Relaxed structures: CdTi on amorphous SiO2

The learned potential PET-MAD made the oxide and the electrode by melting and quenching. DFT then relaxed the atoms toward forces of 0.1 eV/Å.

A periodic stack of oxide and electrode (Cd31O68Si34Ti31), relaxed in r2SCAN:
164
Lattice="10.5 0 0 0 10.5 0 0 0 25.2792" pbc="T T T"
Si 6.324 4.741 0.297
Si 3.574 5.878 0.431
O 8.723 2.516 0.478
O 2.715 4.537 0.8
Si 3.772 0.173 0.921
O 5.086 5.567 0.859
O 5.122 9.734 0.885
O 0.365 5.446 1.044
Si 0.081 7.036 0.955
O 8.963 7.202 0.997
O 7.716 9.902 0.955
O 3.132 7.182 1.244
O 0.663 2.766 1.27
O 2.495 9.75 1.257
O 7.508 4.904 1.393
Si 1.311 4.247 1.557
Si 9.677 2.263 1.764
Si 8.125 6.257 2.017
O 3.874 1.331 2.06
O 0.843 7.892 2.122
Si 2.406 8.357 2.061
O 9.54 0.7 2.279
Si 8.045 0.004 2.418
O 7.095 1.283 2.666
O 6.925 7.102 2.686
O 9.197 3.239 2.957
O 9.256 5.957 3.119
O 1.427 4.274 3.171
O 5.388 3.135 3.406
Si 4.195 1.966 3.533
O 3.191 8.681 3.461
O 7.703 9.42 3.596
O 3.206 6.182 3.888
Si 6.496 2.026 3.971
Si 7.045 7.974 4.046
O 2.822 2.364 4.291
O 5.232 1.049 4.469
Si 1.615 3.422 4.544
Si 3.882 7.596 4.471
Si 9.185 3.252 4.578
O 5.488 7.915 4.629
Si 9.407 6.203 4.703
O 7.764 2.458 4.92
O 0.197 2.7 4.959
O 0.483 6.622 4.953
O 8.182 7.272 5.029
Si 2.063 6.155 5.127
O 9.079 4.712 5.287
O 2.007 4.594 5.624
O 2.957 7.379 5.86
Cd 4.646 3.914 7.527
Cd 0.18 8.062 7.787
Cd 3.49 1.158 7.932
Cd 6.763 1.815 7.879
Cd 7.922 7.121 8.235
Cd 8.565 9.963 8.211
Cd 5.621 9.698 8.344
Cd 0.236 5.171 8.387
Cd 8.059 4.25 8.847
Cd 3.029 8.431 9.069
Cd 1.492 2.637 9.236
Ti 0.92 10.37 9.317
Cd 9.161 1.824 9.721
Cd 5.805 5.755 9.833
Cd 2.912 5.089 10.021
Cd 5.03 2.82 10.18
Cd 0.799 7.016 10.456
Ti 3.597 0.296 10.757
Cd 6.651 8.357 10.776
Cd 6.83 0.606 10.947
Ti 8.632 6.233 11.05
Ti 9.461 9.328 11.108
Ti 10.441 4.088 11.219
Ti 7.473 3.693 11.572
Cd 3.983 7.371 11.623
Ti 1.579 9.317 11.746
Ti 0.297 1.223 11.866
Ti 2.641 2.926 11.925
Ti 4.929 4.709 12.404
Ti 5.287 1.963 12.885
Ti 1.982 5.48 12.862
Ti 10.237 7.337 13.094
Ti 5.063 9.581 13.089
Ti 8.234 1.88 13.164
Ti 6.959 6.694 13.209
Ti 2.778 0.73 13.366
Ti 7.961 9.414 13.418
Ti 9.158 4.855 13.515
Ti 0.757 3.156 13.799
Ti 2.508 8.258 13.975
Ti 0.131 9.91 14.039
Ti 3.545 3.489 14.413
Ti 6.63 3.82 14.386
Ti 4.329 6.347 14.457
Ti 6.384 0.765 15.1
Ti 6.083 8.4 15.2
Ti 8.764 7.307 15.29
Ti 9.364 1.901 15.419
Ti 1.134 6.074 15.357
Ti 3.866 10.023 15.523
Cd 1.56 1.046 15.922
Cd 8.5 9.888 16.382
Cd 9.109 4.649 16.476
Cd 6.482 5.925 16.464
Cd 0.787 8.746 16.556
Cd 4.295 2.061 16.773
Cd 1.136 3.523 16.879
Cd 3.669 4.863 16.938
Cd 3.519 7.684 16.957
Cd 7.245 2.552 17.191
Cd 5.581 9.952 17.636
Cd 0.927 6.169 18.086
O 7.266 9.769 19.521
O 9.162 1.126 19.768
O 1.549 1.426 19.918
O 6.412 6.908 19.954
O 6.743 1.961 20.231
O 4.19 2.14 20.172
Si 7.713 0.663 20.362
O 1.083 5.413 20.449
Si 6.789 8.424 20.396
Si 0.031 1.509 20.544
O 5.585 4.389 20.627
Si 2.814 1.755 20.923
Si 5.5 2.78 20.9
O 10.357 3.047 21.127
Si 6.225 5.787 21.178
Si 1.062 4.072 21.486
O 5.75 9.146 21.474
O 7.951 8.263 21.57
O 0.099 0.378 21.68
O 2.375 3.151 21.653
O 2.862 6.95 21.694
O 7.667 5.349 21.81
Si 1.362 6.407 21.767
O 7.693 0.283 21.965
O 3.127 0.584 22.001
O 0.41 7.649 22.124
O 5.31 6.568 22.284
O 5.336 2.526 22.511
Si 7.083 9.342 22.473
O 1.099 5.111 22.762
Si 3.934 7.209 22.883
Si 0.042 0.176 23.257
O 7.712 2.548 23.336
Si 8.235 5.437 23.334
O 3.765 8.791 23.325
Si 3.027 10.256 23.395
Si 10.099 7.893 23.518
O 8.904 6.856 23.576
O 9.542 9.431 23.597
O 1.459 10.1 23.738
O 9.329 4.308 23.811
O 10.177 1.633 23.861
Si 6.211 2.312 23.859
O 6.751 8.966 24.001
O 3.534 6.271 24.141
Si 9.053 2.752 24.192
O 6.906 5.401 24.234
O 6.208 0.839 24.464
O 3.575 0.656 24.651
O 0.565 7.599 24.79
O 5.835 3.266 25.117
Si 6.445 9.967 25.254

A periodic stack of oxide and electrode (Cd31O68Si34Ti31), relaxed in r2SCAN:
164
Lattice="10.5 0 0 0 10.5 0 0 0 27.2239" pbc="T T T"
O 6.672 6.662 0.091
O 5.145 4.493 0.348
Si 3.34 7.615 0.466
Si 5.049 2.941 0.789
O 6.574 2.41 0.912
O 9.248 3.073 0.905
Si 0.1 3.991 0.968
Si 5.694 5.839 1.066
O 7.008 9.149 1.072
O 1.459 3.162 1.284
O 4.431 6.809 1.35
O 2.635 8.704 1.415
Si 8.001 2.371 1.689
O 2.308 0.797 1.903
O 8.38 0.814 1.894
O 4.066 2.836 2.082
O 10.355 5.071 2.147
Si 2.505 2.365 2.226
Si 7.741 9.885 2.304
O 6.558 5.413 2.37
Si 2.335 9.811 2.534
O 8.9 8.882 2.791
O 7.712 3.117 3.105
O 0.911 9.467 3.189
O 6.679 10.142 3.494
Si 7.237 4.592 3.597
Si 10.16 5.522 3.686
Si 10.169 8.63 3.747
O 3.46 9.825 3.693
O 2.168 2.691 3.772
O 0.02 7.08 3.814
O 8.602 5.307 4.123
O 4.665 6.739 4.304
O 0.757 4.769 4.609
O 6.071 4.468 4.733
O 10.362 1.182 4.798
Si 1.976 3.777 4.957
Si 6.497 10.107 5.101
O 3.397 4.506 5.244
Si 4.78 5.344 5.193
O 9.778 9.143 5.245
Si 3.635 10.106 5.274
O 5.087 0.348 5.465
O 6.329 8.546 5.57
Si 9.432 0.152 5.704
Si 4.977 7.635 5.669
O 7.827 0.316 5.76
O 2.352 0.407 5.84
Si 1.032 1.329 5.983
O 3.753 8.652 6.003
O 1.49 2.853 6.217
O 5.076 6.248 6.566
O 10.405 0.578 7.021
Cd 0.16 8.169 8.61
Cd 9.673 3.825 9.003
Ti 10.271 0.78 9.12
Cd 5.106 8.854 9.12
Cd 2.558 10.34 9.175
Cd 7.552 1.815 9.255
Cd 7.03 4.909 9.832
Cd 4.235 5.876 9.971
Cd 1.386 5.968 9.963
Cd 8.238 9.402 10.037
Cd 1.741 2.505 10.185
Cd 4.674 2.888 10.466
Ti 9.227 6.576 10.664
Ti 5.924 0.337 11.049
Ti 0.531 9.298 11.154
Ti 3.223 8.183 11.286
Cd 6.342 7.594 11.414
Ti 9.596 1.069 11.726
Ti 10.398 3.972 11.721
Ti 3.068 0.464 11.834
Ti 7.419 2.977 11.934
Ti 2.684 4.597 12.18
Ti 5.469 4.863 12.489
Ti 0.727 6.857 12.715
Ti 8.835 8.511 12.714
Ti 5.026 1.989 13.157
Ti 4.948 9.56 13.221
Ti 7.451 0.63 13.309
Ti 1.501 2.14 13.33
Cd 8.65 5.408 13.316
Ti 3.78 6.645 13.596
Ti 2.145 9.014 13.56
Ti 9.315 2.491 13.984
Ti 10.296 10.417 14.139
Ti 0.871 4.548 14.285
Cd 6.596 7 14.257
Ti 6.694 3.695 14.626
Ti 3.524 3.641 14.711
Ti 3.224 0.608 15.017
Ti 9.844 7.459 15.121
Ti 2.042 6.756 15.449
Cd 7.549 9.299 15.398
Ti 5.924 1.277 15.569
Ti 0.978 2.064 15.874
Cd 4.494 8.627 15.882
Cd 4.908 5.629 16.159
Ti 8.628 1.21 16.437
Cd 9.387 4.105 16.431
Cd 1.089 9.454 16.51
Cd 7.695 6.358 16.936
Cd 3.737 2.305 17.292
Cd 1.998 4.497 17.261
Cd 6.697 3.311 17.587
Cd 0.141 6.735 17.675
Ti 6.225 0.07 17.752
Cd 8.747 9.115 17.983
Cd 3.058 7.195 18.195
Cd 3.406 10.121 18.18
Cd 0.122 1.072 18.402
Cd 5.873 7.871 18.767
Cd 4.568 4.797 19.1
Cd 5.314 1.776 19.793
O 10.427 6.846 20.131
O 0.785 1.454 20.782
O 0.263 4.221 20.955
O 1.533 9.216 21.124
Si 0.472 7.954 21.273
Si 10.255 5.702 21.354
Si 0.132 2.738 21.611
Si 1.417 0.247 21.748
O 9.082 2.397 21.795
O 9.589 8.621 21.794
O 8.758 5.6 21.977
O 0.735 6.664 22.306
O 2.724 1.008 22.376
O 6.504 2.253 22.412
O 3.591 6.324 22.554
O 8.155 0.04 22.666
Si 8.001 1.625 22.696
O 6.407 6.767 22.693
O 0.326 0.089 22.952
O 0.925 2.794 23.033
O 3.348 3.705 22.997
Si 9.478 9.685 22.993
Si 7.694 5.886 23.173
Si 2.47 2.361 23.297
Si 4.931 6.859 23.364
Si 3.326 5.166 23.725
O 7.042 4.537 23.751
Si 6.631 3.011 23.897
O 4.704 8.356 23.913
O 7.998 2.165 24.261
O 8.46 6.589 24.404
O 9.431 9.02 24.438
O 4.682 5.689 24.529
O 2.828 1.938 24.811
O 5.364 2.717 24.813
O 2.093 5.194 24.775
O 4.716 0.139 25.148
Si 9.394 7.618 25.222
Si 4.964 9.065 25.338
Si 4.3 1.657 25.423
O 0.367 7.021 25.411
O 6.499 8.805 25.769
Si 1.293 5.86 26.028
O 4.002 8.434 26.465
O 8.795 7.953 26.687
O 0.369 4.754 26.784
O 4.261 1.984 26.985
Si 7.237 8.148 27.048
O 2.289 6.536 27.106

A periodic stack of oxide and electrode (Cd31O68Si34Ti31), relaxed in r2SCAN:
164
Lattice="10.5 0 0 0 10.5 0 0 0 27.992" pbc="T T T"
O 8.668 8.387 0.587
Si 10.075 7.582 0.737
O 3.5 0.27 1.002
Si 7.178 8.861 0.964
O 0.505 8.671 1.442
Si 6.179 1.288 1.479
O 10.289 6.22 1.636
O 6.993 10.391 1.583
O 6.811 2.713 2.042
O 6.781 7.719 2.012
O 1.395 0.37 2.268
O 2.402 6.01 2.3
O 4.563 4.348 2.386
Si 3 0.691 2.522
O 4.883 1.565 2.565
Si 0.852 5.639 2.741
Si 0.448 9.675 2.68
Si 5.458 3.114 2.934
O 0.786 4.026 2.928
Si 3.772 5.614 3.087
O 2.596 2.141 3.237
O 9.481 10.25 3.166
O 4.827 6.814 3.309
Si 6.352 7.329 3.486
O 3.55 10.054 3.586
Si 1.236 2.786 3.889
O 1.034 8.9 3.972
O 10.366 1.96 4.201
O 0.469 6.244 4.196
O 7.295 6.221 4.244
O 6.542 8.672 4.383
Si 9.409 0.682 4.52
O 5.704 3.367 4.49
O 3.288 5.245 4.566
O 7.861 1.07 4.928
Si 3.848 10.009 5.181
O 4.986 0.694 5.336
O 1.802 3.221 5.361
Si 0.944 9.309 5.53
O 10.164 10.323 5.712
Si 2.699 4.474 5.841
Si 0.333 6.369 5.8
Si 6.519 0.922 5.904
Si 7.636 6.075 5.851
O 4.578 8.725 5.927
O 2.367 10.036 5.909
Si 6.219 8.673 5.988
Si 5.673 3.657 6.098
O 9.25 5.982 6.135
O 0.611 7.907 6.294
O 6.77 4.813 6.398
O 1.543 5.471 6.496
O 4.123 3.999 6.575
O 6.967 7.377 6.598
O 6.8 10.019 6.697
O 6.316 2.297 6.755
Cd 3.74 7.19 8.735
Cd 9.786 9.484 8.931
Cd 1.214 3.106 9.201
Cd 8.791 2.079 9.422
Cd 2.451 9.528 9.87
Cd 4.154 4.509 10.059
Cd 1.393 6.167 10.083
Cd 7.26 4.325 10.613
Cd 5.899 7.211 10.584
Ti 0.244 0.804 10.925
Cd 3.008 1.876 11.072
Cd 8.61 6.787 11.231
Ti 8.109 10.019 11.299
Cd 10.184 4.263 11.409
Ti 0.3 8.624 11.422
Cd 5.022 10.008 11.726
Cd 5.737 2.217 11.796
Cd 3.302 7.482 12.147
Ti 8.468 2.1 12.369
Cd 2.648 4.633 12.715
Ti 5.541 5.063 12.773
Ti 2.207 10.088 12.853
Ti 0.567 6.564 12.996
Ti 10.076 0.072 13.35
Ti 0.789 2.481 13.393
Ti 6.019 7.899 13.393
Cd 8.745 8.181 13.617
Ti 8.526 4.863 13.724
Ti 3.559 1.988 13.862
Ti 7.064 0.215 13.978
Ti 6.465 2.952 14.587
Ti 4.403 9.922 14.652
Ti 9.066 2.081 14.947
Ti 3.89 7.226 14.888
Ti 0.607 5.007 15.036
Ti 1.15 8.399 15
Ti 1.739 0.549 15.402
Cd 3.894 4.343 15.371
Cd 6.501 5.855 15.41
Ti 9.391 6.915 15.966
Ti 9.047 9.729 15.998
Ti 6.358 8.694 16.144
Ti 1.343 2.943 16.334
Ti 8.805 4.182 16.397
Ti 4.239 1.425 16.504
Ti 7.126 0.859 16.698
Ti 2.211 6.355 16.82
Ti 3.177 9.008 16.855
Cd 6.161 3.539 17.512
Cd 9.847 1.371 17.703
Ti 0.068 5.366 17.878
Cd 4.831 6.783 17.865
Cd 0.454 8.55 17.949
Cd 3.426 3.824 18.148
Cd 7.649 6.343 18.104
Cd 2.235 0.851 18.367
Ti 8.082 9.205 18.471
Cd 5.192 10.036 18.552
Cd 7.311 1.451 19.547
Cd 8.595 3.903 19.471
Cd 0.869 3.194 19.555
Cd 2.32 6.039 19.559
O 8.317 9.63 20.336
Si 0.946 8.892 20.517
O 0.963 0.005 20.994
O 2.401 8.381 21.225
O 7.702 7.291 21.273
O 10.249 8.253 21.514
Si 8.663 8.616 21.532
O 3.353 6.036 21.77
O 5.08 7.934 21.804
O 5.894 5.4 21.858
Si 6.374 6.944 22.11
Si 3.49 7.649 22.123
O 1.635 2.181 22.199
Si 1.146 0.643 22.443
O 3.892 3.556 22.361
Si 4.451 5.056 22.51
O 8.23 9.139 23.032
Si 2.529 3.14 23.148
O 10.387 0.504 23.517
O 2.14 10.332 23.5
O 1.7 4.47 23.596
O 6.754 7.112 23.684
O 3.246 7.743 23.731
O 4.535 5.501 24.076
Si 7.57 8.372 24.3
O 2.93 2.365 24.504
Si 0.918 10.303 24.622
Si 3.787 6.714 24.876
O 0.135 6.06 24.988
Si 1.387 5.028 25.102
O 6.507 9.286 25.128
O 0.585 8.824 25.168
O 8.696 7.826 25.327
Si 10.243 7.504 25.649
O 2.592 5.965 25.672
O 1.162 0.889 25.819
Si 2.083 2.241 25.883
O 4.67 7.549 25.934
O 1.262 3.664 26.027
Si 5.423 8.943 26.29
O 4.337 10.142 26.508
O 3.155 2.008 27.063
O 0.017 7.27 27.221
Si 4.107 0.82 27.607
O 6.219 8.757 27.679
O 5.581 1.434 27.98
